Relaxed structures: amorphous La59Al32Si9 oxide

A learned potential made each cell by melting and quenching, and set its density. DFT then relaxed only the atoms.

A cell of the glass (Al10La18O48Si3), relaxed in r2SCAN:
79
Lattice="10.6169 0 0 0 10.6169 0 0 0 10.6169" pbc="T T T"
O 3.462 7.098 0.026
O 6.4 9.691 0.097
O 3.747 10.006 0.167
O 1.297 9.17 0.377
O 0.46 1.742 0.569
O 8.044 6.553 0.88
O 2.956 3.457 0.972
La 5.801 7.351 0.951
La 9.747 8.505 1.131
La 5.719 3.237 1.44
O 8.102 3.393 1.374
O 8.567 0.174 1.497
Al 1.485 2.721 1.63
Al 6.874 10.339 1.688
La 2.34 5.817 1.824
O 0.258 6.638 1.82
O 5.185 5.417 2.23
O 5.796 0.896 2.442
O 0.52 3.919 2.453
La 2.573 10.045 2.451
La 9.202 5.243 2.637
O 6.757 8.87 2.674
O 1.833 1.616 2.934
La 9.93 1.312 3.108
O 2.932 7.792 3.305
O 0.359 9.759 3.264
O 4.63 2.95 3.724
O 9.094 7.944 3.945
Al 5.023 1.267 3.976
Al 7.413 8.361 4.217
O 2.677 5.432 4.305
O 3.718 0.168 4.366
Al 10.533 8.687 4.59
O 8.147 1.387 4.66
La 5.079 5.076 4.663
Si 2.6 7.024 4.718
O 6.725 6.867 4.791
O 8.634 4.805 5.038
La 2.359 2.793 5.216
O 1.125 7.519 5.217
O 0.136 1.709 5.315
O 7.155 9.569 5.526
O 5.732 1.182 5.616
Si 7.258 0.576 5.723
O 3.754 7.309 5.849
Al 7.734 6.017 5.969
O 10.415 9.549 6.151
La 9.213 3.085 6.542
La 3.838 9.796 6.525
Al 0.387 0.524 6.58
O 4.073 3.806 6.582
O 0.83 3.924 6.689
O 2.139 0.714 6.842
O 6.503 5.091 6.891
O 8.544 7.041 7.142
O 7.712 0.938 7.234
La 0.296 7.664 7.759
La 5.769 2.618 7.896
O 2.049 5.978 7.939
O 10.364 1.122 8.132
Si 1.139 4.647 8.103
La 4.396 6.043 8.066
O 5.291 10.32 8.239
La 7.437 9.079 8.264
O 2.386 8.925 8.458
O 8.006 3.408 8.632
O 10.348 5.254 8.665
O 1.848 3.58 9.098
O 6.213 7.196 9.124
La 8.106 5.696 9.239
La 1.655 0.695 9.372
O 3.837 1.692 9.444
O 9.358 8.428 9.387
O 4.815 4.272 9.598
Al 3.369 3.328 9.885
Al 5.125 0.24 9.953
O 6.31 1.633 10.222
La 8.732 1.9 10.238
Al 2.769 8.628 10.163

A cell of the glass (Al10La18O48Si3), relaxed in r2SCAN:
79
Lattice="10.6169 0 0 0 10.6169 0 0 0 10.6169" pbc="T T T"
O 9.808 3.3 0.078
Si 4.766 2.737 0.672
La 1.623 4.059 0.742
O 0.573 9.805 0.692
O 7.956 10.505 0.688
Al 1.954 0.294 0.803
O 3.306 9.846 0.795
O 5.761 4.028 0.871
O 5.666 1.432 0.966
La 2.539 7.53 1.088
O 7.14 7.913 1.102
La 7.994 2.212 1.218
La 5.573 9.621 1.353
O 3.606 2.875 1.8
La 6.567 6.042 2.176
La 9.046 8.917 2.154
O 4.603 7.29 2.287
O 1.73 0.756 2.59
O 1.717 5.795 2.552
O 9.675 0.907 2.74
O 0.414 3.16 2.664
Si 0.435 1.64 3.186
O 8.808 6.805 3.284
O 2.214 8.534 3.33
O 4.434 0.005 3.426
O 7.195 2.525 3.41
O 7.02 9.607 3.587
Al 2.734 10.158 3.592
La 5.021 2.591 3.842
La 10.61 5.12 3.982
O 5.437 5.222 4.518
La 3.384 6.903 4.538
Al 5.605 9.954 4.597
La 8.398 0.94 4.818
O 0.524 1.706 4.814
O 9.47 9.46 5.13
O 2.425 10.487 5.27
O 8.823 5.098 5.517
La 8.155 7.478 5.506
O 5.028 8.575 5.492
O 6.055 0.768 5.569
O 3.202 2.697 5.627
Al 1.986 1.44 5.826
O 1.608 5.146 5.757
Al 5.752 5.232 6.257
Al 2.757 4.107 6.596
La 0.608 9.384 6.631
O 8.813 2.308 6.674
O 2.379 7.81 6.67
Al 8.375 4.03 6.804
O 6.588 3.836 6.965
O 4.132 5.136 6.996
O 6.575 6.547 7.111
O 9.769 7.527 7.226
O 1.453 1.087 7.467
La 4.225 8.901 7.726
La 6.087 1.594 7.826
La 0.895 6.232 8.045
O 2.114 3.491 8.139
O 4.004 0.654 8.183
O 9.352 4.509 8.224
La 10.25 2.203 8.575
O 6.913 9.855 8.583
Al 2.794 1.848 8.76
O 9.828 10.334 9
O 1.246 8.559 9.065
La 7.539 7.519 9.227
O 7.921 1.726 9.331
La 4.926 5.283 9.354
O 5.081 7.607 9.463
Al 8.118 0.011 9.576
O 4.226 2.807 9.727
Si 0.02 9.182 9.902
Al 9.31 4.843 9.988
O 1.784 1.571 10.233
O 0.217 5.685 10.196
O 3.002 5.668 10.317
O 7.745 5.489 10.394
O 9.49 8.185 10.4

A cell of the glass (Al10La18O48Si3), relaxed in r2SCAN:
79
Lattice="10.6169 0 0 0 10.6169 0 0 0 10.6169" pbc="T T T"
O 9.884 4.641 0.293
O 5.095 7.933 0.344
O 0.817 8.957 0.268
La 9.719 7.213 0.353
O 7.706 8.695 0.649
Al 2.258 4.895 0.841
O 3.867 5.638 0.906
O 8.779 1.566 1.006
O 1.328 6.391 1.104
La 0.492 2.135 1.235
La 2.894 8.174 1.179
La 7.883 3.989 1.502
O 4.215 2.103 1.585
La 7.074 0.169 2.041
O 1.872 3.953 2.301
O 8.806 6.289 2.346
La 6.546 7.273 2.311
O 1.847 0.563 2.427
Al 3.529 1 2.752
O 4.535 10.155 2.817
O 6.295 5.111 3.114
O 7.077 2.206 3.344
O 9.593 3.195 3.307
La 0.297 5.419 3.276
La 4.205 4.014 3.37
O 7.144 9.002 3.608
O 1.523 7.743 3.696
O 9.105 0.603 3.958
Si 8.565 2.133 4.046
O 4.144 7.775 4.111
La 0.667 9.985 4.073
O 3.689 1.762 4.391
O 2.689 5.537 4.473
Al 4.368 9.529 4.461
Si 2.722 7.143 4.657
O 2.819 10.064 5.194
La 7.424 5.062 5.345
O 9.988 5.247 5.445
O 8.272 2.663 5.572
O 5.17 4.07 5.603
O 5.439 9.883 5.802
O 10.202 9.017 5.896
La 7.712 9.287 5.901
Al 2.661 1.29 5.957
O 0.856 0.843 6.116
La 5.702 1.867 6.059
O 2.253 3.045 6.31
O 2.504 7.355 6.261
O 7.908 7.114 6.427
La 10.572 3.152 6.541
La 10.466 6.929 6.992
Al 10.578 10.283 7.094
La 3.251 4.976 7.176
O 3.777 0.983 7.352
O 8.965 0.133 7.519
O 7.108 5.03 7.647
La 3.742 9.031 7.659
O 0.855 5.068 8.035
O 6.267 2.404 8.148
O 1.024 9.426 8.233
Al 7.382 6.716 8.282
O 6.484 8.319 8.444
O 9.829 3.004 8.687
O 3.745 6.943 8.775
O 9.069 6.935 8.832
Al 6.335 4.139 8.967
O 4.56 4.377 9.087
La 8.232 1.411 9.33
Al 0.215 4.215 9.465
La 4.467 1.817 9.831
Si 1.337 10.021 9.759
O 0.652 0.832 9.92
O 6.543 5.892 9.892
O 2.981 9.984 9.892
Al 4.746 6.134 10.009
Al 6.358 8.905 10.108
O 6.126 0.058 10.239
O 1.735 3.712 10.258
O 6.697 3.152 10.431

A cell of the glass (Al10La20O49Si2), relaxed in r2SCAN:
81
Lattice="10.7522 0 0 0 10.7522 0 0 0 10.7522" pbc="T T T"
O 2.558 3.754 0.107
Al 1.252 2.588 0.187
La 7.337 4.612 0.241
O 10.469 3.476 0.407
O 10.083 10.696 0.47
O 4.985 9.095 0.674
O 7.076 2.438 0.997
La 8.632 8.469 1.121
La 5.539 0.774 1.186
Al 0.917 10.241 1.328
O 10.273 6.238 1.354
O 1.254 1.428 1.544
La 9.087 1.588 1.761
Al 10.475 4.577 1.798
O 2.706 6.928 1.823
O 5.831 5.411 1.907
O 7.626 10.528 1.904
La 3.579 4.604 2.038
O 0.099 8.808 2.049
O 3.918 2.159 2.451
O 2.257 10.235 2.723
Al 2.483 1.24 2.835
O 9.081 4.048 2.751
O 1.162 4.507 2.827
La 4.169 8.675 2.809
O 6.948 7.836 3.072
La 0.849 7.056 3.346
Al 6.306 6.242 3.393
O 5.272 10.73 3.614
O 9.499 0.833 4.093
O 4.669 6.521 4.09
La 7.42 9.982 4.177
Al 8.745 4.691 4.357
O 2.155 1.659 4.526
O 3.776 4.112 4.625
O 7.09 5.205 4.607
O 9.788 6.057 4.725
La 4.841 1.93 4.997
La 1.189 3.758 5.127
Si 3.844 5.643 5.192
O 2.268 6.083 5.158
O 0.452 8.228 5.359
La 0.888 10.521 5.406
Al 8.983 1.724 5.541
O 3.296 8.96 5.469
O 9.224 3.502 5.596
O 7.265 1.309 5.705
Al 9.776 7.365 5.942
O 8.562 8.629 5.891
O 5.944 9.188 6.135
Si 4.396 9.521 6.515
O 10.254 1.264 6.699
O 4.387 5.836 6.698
O 4.239 0.383 6.755
O 5.365 3.125 7.129
La 6.69 4.992 7.14
Al 7.337 8.756 7.132
La 2.048 7.486 7.152
O 1.551 4.057 7.31
O 10.046 6.779 7.548
O 1.246 9.77 7.62
O 7.2 7.221 7.924
O 4.098 8.844 7.994
La 6.521 1.254 8.185
O 7.669 9.943 8.348
La 10.196 3.353 8.361
La 3.517 4.158 8.67
O 8.533 5.014 8.883
Al 8.751 6.849 8.934
La 9.979 10.505 8.895
O 8.59 1.884 8.959
La 2.89 0.087 9.053
O 2.831 6.498 9.211
O 1.126 1.754 9.4
O 5.56 5.065 9.432
O 4.742 1.277 9.728
La 5.246 7.47 9.767
O 9.804 8.101 9.774
O 7.534 6.977 10.474
La 1.206 7.33 10.692
O 1.801 9.594 10.679

A cell of the glass (Al10La18O48Si3), relaxed in r2SCAN:
79
Lattice="10.6169 0 0 0 10.6169 0 0 0 10.6169" pbc="T T T"
Al 0.419 1.102 0.304
O 7.426 7.787 0.376
La 8.283 10.011 0.45
O 2.143 1.001 0.667
O 6.326 4.721 0.829
O 2.097 4.361 0.891
O 4.094 9.862 0.929
O 2.966 6.982 1.007
O 5.006 2.117 1.082
La 5.36 6.875 1.343
La 1.413 8.728 1.297
La 9.118 6.257 1.587
O 10.022 1.197 1.755
O 8.913 3.871 1.805
Si 2.268 5.722 1.788
Si 4.996 10.08 2.244
O 6.58 10.51 2.158
La 2.937 2.636 2.317
O 0.85 6.398 2.263
O 9.426 8.754 2.265
La 6.72 3.191 2.425
Al 9.883 2.722 2.654
O 3.349 5.244 2.937
O 5.06 8.604 2.992
O 7.28 6.473 3.235
O 4.27 0.41 3.395
O 0.843 2.773 3.446
O 1.584 9.191 3.598
La 7.525 8.828 3.872
O 8.85 2.214 4.039
La 10.586 0.178 4.132
O 4.502 2.919 4.073
Al 4.87 1.377 4.794
O 6.97 4.093 4.804
O 9.474 5.477 4.8
Al 7.742 5.666 4.776
La 3.462 9.109 4.983
La 0.293 7.295 5.221
La 3.727 4.831 5.325
O 9.386 9.327 5.281
O 6.498 1.378 5.404
Al 7.743 2.603 5.395
O 1.635 5.492 5.43
O 5.939 9.301 5.568
La 0.213 3.621 5.745
O 7.284 6.858 5.996
O 3.886 0.692 6.077
O 0.955 0.959 6.127
O 4.329 7.009 6.08
Al 5.862 7.752 6.384
O 1.916 8.667 6.637
O 2.565 3.178 6.756
Al 2.499 1.417 6.879
O 8.653 2.57 6.859
La 6.518 0.035 7.575
O 10.214 7.405 7.654
O 0 4.422 7.925
O 5.826 8.399 8.012
La 0.308 9.81 7.952
La 3.424 7.536 8.514
O 2.321 1.017 8.577
Al 0.194 6.045 8.594
O 8.327 9.735 8.61
O 7.158 4.97 8.684
La 7.9 7.239 8.676
O 1.895 5.932 8.907
La 8.793 3.394 9.061
La 2.073 3.58 9.191
O 4.809 0.637 9.413
O 4.882 3.283 9.375
O 2.349 9.204 9.635
Al 5.796 4.764 9.73
O 4.893 6.222 9.717
O 0.129 2.436 9.888
O 9.672 6.023 9.947
Al 3.162 0.121 10.017
O 7.077 1.752 9.993
Si 5.463 1.944 10.147
O 10.547 10.125 10.363

A cell of the glass (Al10La18O48Si3), relaxed in r2SCAN:
79
Lattice="10.6169 0 0 0 10.6169 0 0 0 10.6169" pbc="T T T"
La 5.323 2.026 0.061
La 1.102 7.619 0.133
La 8.893 0.711 0.159
O 9.596 9.083 0.429
O 3.436 7.543 0.797
La 5.244 8.964 0.824
O 2.672 1.994 0.978
La 3.821 5.323 0.978
Al 2.417 0.235 1.233
O 6.669 0.551 1.228
O 0.034 2.916 1.229
O 8.144 4.101 1.281
O 10.289 6.011 1.59
O 5.25 3.579 1.913
Al 9.815 4.331 1.941
O 0.969 0.544 2.224
O 3.773 10.366 2.221
Al 1.489 2.614 2.267
O 2.139 4.303 2.349
La 8.599 7.693 2.31
Al 6.844 4.03 2.51
O 0.625 8.624 2.608
O 6.486 8.628 2.795
O 9.121 10.272 2.931
Si 0.11 10.078 3.165
O 7.028 5.617 3.314
O 3.811 6.056 3.396
La 1.409 6.516 3.598
La 6.923 0.35 3.681
O 9.958 4.086 3.692
O 7.053 2.816 3.799
O 1.675 2.387 4.032
La 3.855 3.902 4.291
O 9.614 7.032 4.341
La 5.271 7.376 4.56
O 0.502 10.346 4.72
La 3.026 10.605 4.653
Al 0.564 3.513 4.846
O 2.794 8.225 5.049
O 5.321 9.988 5.116
La 7.932 4.532 5.242
O 1.529 4.934 5.31
O 5.305 4.99 5.714
Si 9.397 7.543 5.855
O 8.41 8.831 5.934
O 3.618 1.897 5.965
O 10.237 3.056 6.258
O 0.27 8.006 6.476
Al 2.061 8.304 6.635
O 7.595 1.01 6.686
O 8.968 6.219 6.696
O 5.604 7.532 6.94
La 9.843 10.551 6.859
O 2.286 9.883 7.337
La 6.293 9.597 7.356
Si 3.655 2.439 7.473
O 7.863 3.638 7.568
La 0.683 5.687 7.621
O 2.882 3.852 7.684
Al 6.919 2.187 7.811
Al 9.511 2.983 7.837
La 4.533 5.691 7.834
O 2.528 7.07 7.764
O 5.216 2.524 7.952
O 2.969 1.529 8.666
O 10.097 1.53 8.657
O 8.395 9.666 8.7
Al 3.022 10.381 8.864
O 10.056 4.193 8.965
O 9.957 7.077 9.232
O 4.734 10.114 9.269
O 7.289 1.895 9.51
La 7.915 5.209 9.746
Al 8.783 8.297 9.703
La 1.39 3.112 9.808
O 5.599 4.869 9.824
O 1.998 5.315 10
O 2.101 10.016 10.336
O 7.409 7.465 10.475
